Relaxed structures: Fr2Ga2As2O

In Fr2Ga2As2O, every As atom was replaced by P, Sb or Bi. Each began in the structure of Fr2Ga2As2O, and the atoms and the lattice relaxed within its symmetry.

Fr2Ga2As2O (C2/m), relaxed in PBEsol (our DFT code):
{"group": "C2/m", "cell": {"a": 12.337, "b": 4.121, "c": 8.589, "beta": 121.01}, "sites": [["As", "4i", 0.2065, 0, 0.7864], ["Fr", "4i", 0.0636, 0.5, 0.3283], ["Ga", "4i", 0.1679, 0, 0.0513], ["O", "2a", 0, 0, 0]]}

Fr2Ga2As2O (C2/m), relaxed in r2SCAN (our DFT code):
{"group": "C2/m", "cell": {"a": 12.39, "b": 4.147, "c": 8.785, "beta": 120.61}, "sites": [["As", "4i", 0.2096, 0, 0.7943], ["Fr", "4i", 0.0647, 0.5, 0.3306], ["Ga", "4i", 0.1664, 0, 0.0495], ["O", "2a", 0, 0, 0]]}

Fr2Ga2As2O (C2/m), relaxed in AM05 (VASP):
{"group": "C2/m", "cell": {"a": 12.343, "b": 4.14, "c": 8.729, "beta": 120.52}, "sites": [["As", "4i", 0.2086, 0, 0.7911], ["Fr", "4i", 0.0632, 0.5, 0.3279], ["Ga", "4i", 0.1672, 0, 0.0499], ["O", "2a", 0, 0, 0]]}

Fr2Ga2As2O (C2/m), relaxed in BEEF-vdW (VASP):
{"group": "C2/m", "cell": {"a": 12.631, "b": 4.235, "c": 8.944, "beta": 120.35}, "sites": [["As", "4i", 0.2094, 0, 0.7933], ["Fr", "4i", 0.0627, 0.5, 0.3253], ["Ga", "4i", 0.1671, 0, 0.05], ["O", "2a", 0, 0, 0]]}

Fr2Ga2As2O (C2/m), relaxed in r2SCAN+D3(BJ) (our DFT code):
{"group": "C2/m", "cell": {"a": 12.35, "b": 4.119, "c": 8.697, "beta": 120.92}, "sites": [["As", "4i", 0.208, 0, 0.7911], ["Fr", "4i", 0.0662, 0.5, 0.3326], ["Ga", "4i", 0.1669, 0, 0.0501], ["O", "2a", 0, 0, 0]]}

Fr2Ga2As2O (C2/m), relaxed in r2SCANh (our DFT code):
{"group": "C2/m", "cell": {"a": 12.354, "b": 4.129, "c": 8.79, "beta": 120.47}, "sites": [["As", "4i", 0.2098, 0, 0.7949], ["Fr", "4i", 0.065, 0.5, 0.3314], ["Ga", "4i", 0.1661, 0, 0.0491], ["O", "2a", 0, 0, 0]]}

Fr2Ga2P2O (C2/m), relaxed in PBEsol (our DFT code):
{"group": "C2/m", "cell": {"a": 12.094, "b": 3.989, "c": 8.483, "beta": 120.82}, "sites": [["Fr", "4i", 0.0661, 0.5, 0.3324], ["Ga", "4i", 0.1712, 0, 0.0517], ["O", "2a", 0, 0, 0], ["P", "4i", 0.2081, 0, 0.7934]]}

Fr2Ga2P2O (C2/m), relaxed in r2SCAN (our DFT code):
{"group": "C2/m", "cell": {"a": 12.146, "b": 4.018, "c": 8.689, "beta": 120.48}, "sites": [["Fr", "4i", 0.0676, 0.5, 0.3348], ["Ga", "4i", 0.1697, 0, 0.0499], ["O", "2a", 0, 0, 0], ["P", "4i", 0.211, 0, 0.801]]}

Fr2Ga2P2O (C2/m), relaxed in AM05 (VASP):
{"group": "C2/m", "cell": {"a": 12.094, "b": 4.004, "c": 8.609, "beta": 120.36}, "sites": [["Fr", "4i", 0.065, 0.5, 0.3304], ["Ga", "4i", 0.1708, 0, 0.0505], ["O", "2a", 0, 0, 0], ["P", "4i", 0.2098, 0, 0.7978]]}

Fr2Ga2P2O (C2/m), relaxed in r2SCAN+D3(BJ) (our DFT code):
{"group": "C2/m", "cell": {"a": 12.108, "b": 3.992, "c": 8.601, "beta": 120.9}, "sites": [["Fr", "4i", 0.0698, 0.5, 0.3383], ["Ga", "4i", 0.1701, 0, 0.0505], ["O", "2a", 0, 0, 0], ["P", "4i", 0.2091, 0, 0.7979]]}

Fr2Ga2P2O (C2/m), relaxed in r2SCANh (our DFT code):
{"group": "C2/m", "cell": {"a": 12.113, "b": 4.004, "c": 8.689, "beta": 120.37}, "sites": [["Fr", "4i", 0.0678, 0.5, 0.3352], ["Ga", "4i", 0.1694, 0, 0.0496], ["O", "2a", 0, 0, 0], ["P", "4i", 0.2111, 0, 0.8014]]}

Fr2Ga2Sb2O (C2/m), relaxed in PBEsol (our DFT code):
{"group": "C2/m", "cell": {"a": 12.929, "b": 4.433, "c": 8.819, "beta": 121.82}, "sites": [["Fr", "4i", 0.0561, 0.5, 0.3161], ["Ga", "4i", 0.1609, 0, 0.0517], ["O", "2a", 0, 0, 0], ["Sb", "4i", 0.206, 0, 0.7771]]}

Fr2Ga2Sb2O (C2/m), relaxed in r2SCAN (our DFT code):
{"group": "C2/m", "cell": {"a": 13.013, "b": 4.466, "c": 9.038, "beta": 121.15}, "sites": [["Fr", "4i", 0.0571, 0.5, 0.3201], ["Ga", "4i", 0.1587, 0, 0.0497], ["O", "2a", 0, 0, 0], ["Sb", "4i", 0.2101, 0, 0.7859]]}

Fr2Ga2Sb2O (C2/m), relaxed in AM05 (VASP):
{"group": "C2/m", "cell": {"a": 12.956, "b": 4.455, "c": 8.953, "beta": 121.22}, "sites": [["Fr", "4i", 0.0552, 0.5, 0.3153], ["Ga", "4i", 0.16, 0, 0.0505], ["O", "2a", 0, 0, 0], ["Sb", "4i", 0.2086, 0, 0.7823]]}

Fr2Ga2Sb2O (C2/m), relaxed in r2SCAN+D3(BJ) (our DFT code):
{"group": "C2/m", "cell": {"a": 12.968, "b": 4.437, "c": 8.936, "beta": 121.63}, "sites": [["Fr", "4i", 0.0589, 0.5, 0.322], ["Ga", "4i", 0.1594, 0, 0.0504], ["O", "2a", 0, 0, 0], ["Sb", "4i", 0.208, 0, 0.7822]]}

Fr2Ga2Sb2O (C2/m), relaxed in r2SCANh (our DFT code):
{"group": "C2/m", "cell": {"a": 12.974, "b": 4.442, "c": 9.043, "beta": 121.03}, "sites": [["Fr", "4i", 0.0577, 0.5, 0.3213], ["Ga", "4i", 0.1584, 0, 0.0491], ["O", "2a", 0, 0, 0], ["Sb", "4i", 0.2103, 0, 0.7866]]}

Fr2Ga2Bi2O (C2/m), relaxed in PBEsol (our DFT code):
{"group": "C2/m", "cell": {"a": 13.152, "b": 4.582, "c": 8.882, "beta": 122.75}, "sites": [["Bi", "4i", 0.2022, 0, 0.7692], ["Fr", "4i", 0.0533, 0.5, 0.3068], ["Ga", "4i", 0.1598, 0, 0.0545], ["O", "2a", 0, 0, 0]]}

Fr2Ga2Bi2O (C2/m), relaxed in r2SCAN (our DFT code):
{"group": "C2/m", "cell": {"a": 13.244, "b": 4.606, "c": 9.092, "beta": 121.65}, "sites": [["Bi", "4i", 0.2075, 0, 0.7787], ["Fr", "4i", 0.0531, 0.5, 0.3108], ["Ga", "4i", 0.157, 0, 0.0515], ["O", "2a", 0, 0, 0]]}

Fr2Ga2Bi2O (C2/m), relaxed in AM05 (VASP):
{"group": "C2/m", "cell": {"a": 13.193, "b": 4.609, "c": 9.04, "beta": 122.09}, "sites": [["Bi", "4i", 0.2052, 0, 0.775], ["Fr", "4i", 0.0519, 0.5, 0.3059], ["Ga", "4i", 0.1586, 0, 0.0528], ["O", "2a", 0, 0, 0]]}

Fr2Ga2Bi2O (C2/m), relaxed in BEEF-vdW (VASP):
{"group": "C2/m", "cell": {"a": 13.571, "b": 4.734, "c": 9.31, "beta": 122.27}, "sites": [["Bi", "4i", 0.2057, 0, 0.7766], ["Fr", "4i", 0.0534, 0.5, 0.3068], ["Ga", "4i", 0.158, 0, 0.0543], ["O", "2a", 0, 0, 0]]}

Fr2Ga2Bi2O (C2/m), relaxed in r2SCAN+D3(BJ) (our DFT code):
{"group": "C2/m", "cell": {"a": 13.195, "b": 4.575, "c": 8.979, "beta": 122.14}, "sites": [["Bi", "4i", 0.2051, 0, 0.7744], ["Fr", "4i", 0.0549, 0.5, 0.3126], ["Ga", "4i", 0.1578, 0, 0.0524], ["O", "2a", 0, 0, 0]]}

Fr2Ga2Bi2O (C2/m), relaxed in r2SCANh (our DFT code):
{"group": "C2/m", "cell": {"a": 13.202, "b": 4.571, "c": 9.099, "beta": 121.4}, "sites": [["Bi", "4i", 0.2079, 0, 0.7797], ["Fr", "4i", 0.0537, 0.5, 0.3123], ["Ga", "4i", 0.1565, 0, 0.0505], ["O", "2a", 0, 0, 0]]}

Fr2Ga2P2O (C2/m), held on the lattice of Fr2Ga2As2O, relaxed in HSE06 (our DFT code):
{"group": "C2/m", "cell": {"a": 12.361, "b": 4.151, "c": 8.827, "beta": 120.22}, "sites": [["Fr", "4i", 0.0611, 0.5, 0.3245], ["Ga", "4i", 0.1677, 0, 0.0482], ["O", "2a", 0, 0, 0], ["P", "4i", 0.2169, 0, 0.8099]]}

Fr2Ga2P2O (C2/m), held on the lattice of Fr2Ga2As2O, relaxed in PBEsol (our DFT code):
{"group": "C2/m", "cell": {"a": 12.338, "b": 4.121, "c": 8.589, "beta": 121.02}, "sites": [["Fr", "4i", 0.0622, 0.5, 0.3261], ["Ga", "4i", 0.1696, 0, 0.0507], ["O", "2a", 0, 0, 0], ["P", "4i", 0.2136, 0, 0.8017]]}

Fr2Ga2P2O (C2/m), held on the lattice of Fr2Ga2As2O, relaxed in r2SCAN (our DFT code):
{"group": "C2/m", "cell": {"a": 12.386, "b": 4.147, "c": 8.799, "beta": 120.64}, "sites": [["Fr", "4i", 0.0625, 0.5, 0.3264], ["Ga", "4i", 0.1682, 0, 0.0489], ["O", "2a", 0, 0, 0], ["P", "4i", 0.2162, 0, 0.8088]]}

Fr2Ga2P2O (C2/m), held on the lattice of Fr2Ga2As2O, relaxed in AM05 (VASP):
{"group": "C2/m", "cell": {"a": 12.35, "b": 4.142, "c": 8.725, "beta": 120.38}, "sites": [["Fr", "4i", 0.0585, 0.5, 0.3187], ["Ga", "4i", 0.1693, 0, 0.0496], ["O", "2a", 0, 0, 0], ["P", "4i", 0.2162, 0, 0.8072]]}

Fr2Ga2P2O (C2/m), held on the lattice of Fr2Ga2As2O, relaxed in r2SCAN+D3(BJ) (our DFT code):
{"group": "C2/m", "cell": {"a": 12.349, "b": 4.12, "c": 8.703, "beta": 121.13}, "sites": [["Fr", "4i", 0.0651, 0.5, 0.3305], ["Ga", "4i", 0.1688, 0, 0.0497], ["O", "2a", 0, 0, 0], ["P", "4i", 0.214, 0, 0.805]]}

Fr2Ga2P2O (C2/m), held on the lattice of Fr2Ga2As2O, relaxed in r2SCANh (our DFT code):
{"group": "C2/m", "cell": {"a": 12.351, "b": 4.13, "c": 8.792, "beta": 120.54}, "sites": [["Fr", "4i", 0.0626, 0.5, 0.3267], ["Ga", "4i", 0.1679, 0, 0.0487], ["O", "2a", 0, 0, 0], ["P", "4i", 0.216, 0, 0.8087]]}
